Relaxed structures: Fm-3m RbBr(100) on Fd-3m Gd2Ti2O7(100)

2 cells of RbBr(100) on 1 of Gd2Ti2O7(100), with [010] along [011]; the film is strained by +4.5% and +4.5% in the plane and −0.9% along its normal. The learned potential PET-MAD placed the film on the substrate, for up to three pairs of terminations. DFT then relaxed up to 6 Å on each side of the interface, with the rest of the substrate held and the rest of the film rigid, and the same atoms of each slab alone.

The interface (12 Br, 16 Gd, 56 O, 12 Rb and 16 Ti atoms), relaxed in r2SCAN+rVV10:
112
Lattice="7.1646 0 0 0 7.1646 0 0 0 53.76" pbc="T T F"
O 5.513 2.291 6.909
Gd 5.752 0.437 8.161
Ti 5.379 3.554 8.163
O 6.356 5.143 8.646
O 3.74 3.996 8.764
O 3.885 0.129 9.063
O 1.278 2.473 9.188
O 5.597 2.273 9.437
O 0.008 0.127 9.794
Gd 3.258 2.054 10.026
Ti 7.054 5.514 10.419
Gd 3.554 5.621 10.424
Ti 0.162 1.99 10.469
O 0 3.735 11.32
O 1.519 5.792 11.391
O 5.591 5.749 11.453
O 1.574 1.573 11.648
O 3.566 3.656 11.578
O 5.838 1.506 11.803
O 3.573 7.155 12.197
Gd 5.361 3.546 12.849
Ti 1.835 0.036 12.913
Ti 5.386 0.123 12.892
Gd 1.836 3.604 12.913
O 0 0 13.678
O 2.122 1.461 14.146
O 5.043 1.461 14.146
O 0 3.582 14.146
O 2.122 5.704 14.146
O 5.043 5.704 14.146
O 3.582 3.582 14.613
Gd 0 1.791 15.412
Ti 3.582 1.791 15.412
Gd 0 5.373 15.412
Ti 3.582 5.373 15.412
O 3.582 0 16.211
O 0 0 16.679
O 2.122 2.122 16.679
O 5.043 2.122 16.679
O 2.122 5.043 16.679
O 5.043 5.043 16.679
O 0 3.582 17.146
Gd 1.791 0 17.945
Gd 5.373 0 17.945
Ti 1.791 3.582 17.945
Ti 5.373 3.582 17.945
O 3.582 3.582 18.744
O 3.582 0 19.212
O 1.461 2.122 19.212
O 5.704 2.122 19.212
O 1.461 5.043 19.212
O 5.704 5.043 19.212
O 0 0 19.679
Ti 0 1.791 20.478
Gd 3.582 1.791 20.478
Ti 0 5.373 20.478
Gd 3.582 5.373 20.478
O 0 3.582 21.277
O 1.461 1.461 21.745
O 5.704 1.461 21.745
O 3.582 3.582 21.745
O 1.461 5.704 21.745
O 5.704 5.704 21.745
O 3.582 0 22.212
Gd 1.773 3.64 23.043
Gd 5.405 3.578 23.01
Ti 1.786 7.056 23.005
Ti 5.393 7.133 22.972
O 7.144 7.148 23.738
O 2.2 5.703 24.156
O 5.099 5.653 24.25
O 7.16 3.561 24.34
O 2.008 1.467 24.389
O 5.099 1.431 24.457
O 3.589 3.496 24.605
Ti 3.473 1.705 25.434
Gd 7.146 1.588 25.477
Ti 3.723 5.237 25.498
Gd 6.922 5.263 25.805
O 3.562 7.116 26.119
O 2.059 4.907 26.577
O 4.915 4.821 26.752
O 0.371 7.126 26.888
O 0.054 3.273 27.145
O 2.87 2.229 27.168
Ti 1.693 3.594 27.82
Gd 2.267 6.829 27.917
Rb 5.042 3.14 29.013
O 1.864 4.853 29.093
Br 1.094 1.721 29.95
Br 4.445 7.056 29.931
Rb 0.043 5.632 30.797
Br 5.305 3.514 33.059
Rb 1.737 3.102 33.156
Rb 4.93 7.112 33.292
Br 1.507 6.793 33.451
Br 1.597 3.34 36.666
Rb 5.179 3.34 36.666
Rb 1.597 6.922 36.666
Br 5.179 6.922 36.666
Rb 1.597 3.34 40.062
Br 5.179 3.34 40.062
Br 1.597 6.922 40.062
Rb 5.179 6.922 40.062
Br 1.59 3.338 43.47
Rb 5.191 3.348 43.476
Rb 1.609 6.93 43.476
Br 5.172 6.92 43.47
Rb 1.598 3.339 46.858
Br 5.178 3.337 46.864
Br 1.596 6.919 46.864
Rb 5.18 6.921 46.858

The strained slab of Fm-3m RbBr(100) alone (12 Br and 12 Rb atoms), relaxed in r2SCAN+rVV10:
24
Lattice="7.1646 0 0 0 7.1646 0 0 0 30.24" pbc="T T F"
Br 1.584 3.329 6.618
Rb 5.17 3.323 6.618
Rb 1.583 6.904 6.629
Br 5.17 6.91 6.611
Rb 1.577 3.312 10.012
Br 5.162 3.313 10.004
Br 1.577 6.898 10.01
Rb 5.173 6.906 10.003
Br 1.579 3.327 13.431
Rb 5.161 3.327 13.431
Rb 1.579 6.909 13.431
Br 5.161 6.909 13.431
Rb 1.579 3.327 16.827
Br 5.161 3.327 16.827
Br 1.579 6.909 16.827
Rb 5.161 6.909 16.827
Br 1.571 3.325 20.235
Rb 5.173 3.335 20.24
Rb 1.591 6.917 20.24
Br 5.154 6.907 20.235
Rb 1.579 3.326 23.623
Br 5.16 3.324 23.629
Br 1.578 6.906 23.629
Rb 5.162 6.908 23.623

The interface (12 Br, 16 Gd, 56 O, 12 Rb and 16 Ti atoms), relaxed in r2SCAN+rVV10:
112
Lattice="7.1646 0 0 0 7.1646 0 0 0 56" pbc="T T F"
O 5.03 2.014 7.441
O 5.033 5.145 7.436
Ti 4.949 3.58 8.345
Gd 5.477 7.16 8.355
O 3.422 3.583 9.473
O 3.854 -0.001 9.687
O 5.863 2.287 9.756
O 5.864 4.877 9.754
O 7.136 7.164 10.184
Gd 3.678 1.801 10.85
Gd 3.675 5.367 10.852
Ti 6.974 1.732 11.031
Ti 6.972 5.425 11.034
O 0.037 3.582 11.809
O 1.577 1.48 11.972
O 1.576 5.686 11.972
O 5.633 1.466 12.218
O 3.62 3.581 12.216
O 5.631 5.698 12.217
O 3.606 7.163 12.73
Ti 1.885 0 13.32
Gd 1.781 3.582 13.342
Gd 5.349 3.583 13.46
Ti 5.394 0 13.562
O 0 0 14.209
O 2.122 1.461 14.677
O 5.043 1.461 14.677
O 0 3.582 14.677
O 2.122 5.704 14.677
O 5.043 5.704 14.677
O 3.582 3.582 15.145
Gd 0 1.791 15.943
Ti 3.582 1.791 15.943
Gd 0 5.373 15.943
Ti 3.582 5.373 15.943
O 3.582 0 16.742
O 0 0 17.21
O 2.122 2.122 17.21
O 5.043 2.122 17.21
O 2.122 5.043 17.21
O 5.043 5.043 17.21
O 0 3.582 17.678
Gd 1.791 0 18.477
Gd 5.373 0 18.477
Ti 1.791 3.582 18.477
Ti 5.373 3.582 18.477
O 3.582 3.582 19.276
O 3.582 0 19.743
O 1.461 2.122 19.743
O 5.704 2.122 19.743
O 1.461 5.043 19.743
O 5.704 5.043 19.743
O 0 0 20.211
Ti 0 1.791 21.01
Gd 3.582 1.791 21.01
Ti 0 5.373 21.01
Gd 3.582 5.373 21.01
O 0 3.582 21.809
O 1.461 1.461 22.276
O 5.704 1.461 22.276
O 3.582 3.582 22.276
O 1.461 5.704 22.276
O 5.704 5.704 22.276
O 3.582 0 22.744
Ti 1.802 0 23.403
Gd 1.759 3.583 23.507
Ti 5.446 0.003 23.638
Gd 5.375 3.586 23.617
O 0.022 0 24.238
O 2.059 1.457 24.756
O 0.042 3.584 24.782
O 2.059 5.71 24.761
O 5.134 1.47 24.963
O 5.134 5.696 24.966
O 3.618 3.584 25.194
Ti 3.39 1.747 25.949
Ti 3.392 5.42 25.952
Gd 0.091 1.77 26.15
Gd 0.09 5.398 26.15
O 3.578 0.002 26.785
O 2.269 2.276 27.23
O 2.278 4.891 27.241
O 0.298 0.002 27.388
O 6.95 3.584 27.497
Ti 1.289 3.588 28.623
Gd 2.071 0.005 28.682
O 1.41 2.063 29.57
O 1.382 5.112 29.572
Br 3.348 7.143 31.361
Rb 6.748 7.082 31.508
Br 6.156 3.533 31.749
Rb 2.716 3.556 31.752
Br 6.689 7.114 34.941
Rb 6.531 3.532 35.018
Rb 3.103 7.124 34.961
Br 2.941 3.541 35.073
Rb 3.045 3.542 38.398
Br 6.628 3.542 38.398
Br 3.045 7.124 38.398
Rb 6.628 7.124 38.398
Br 3.045 3.542 41.795
Rb 6.628 3.542 41.795
Rb 3.045 7.124 41.795
Br 6.628 7.124 41.795
Rb 3.058 3.55 45.208
Br 6.62 3.539 45.203
Br 3.038 7.122 45.203
Rb 6.64 7.132 45.208
Br 3.045 3.539 48.597
Rb 6.628 3.541 48.591
Rb 3.046 7.123 48.591
Br 6.627 7.121 48.597
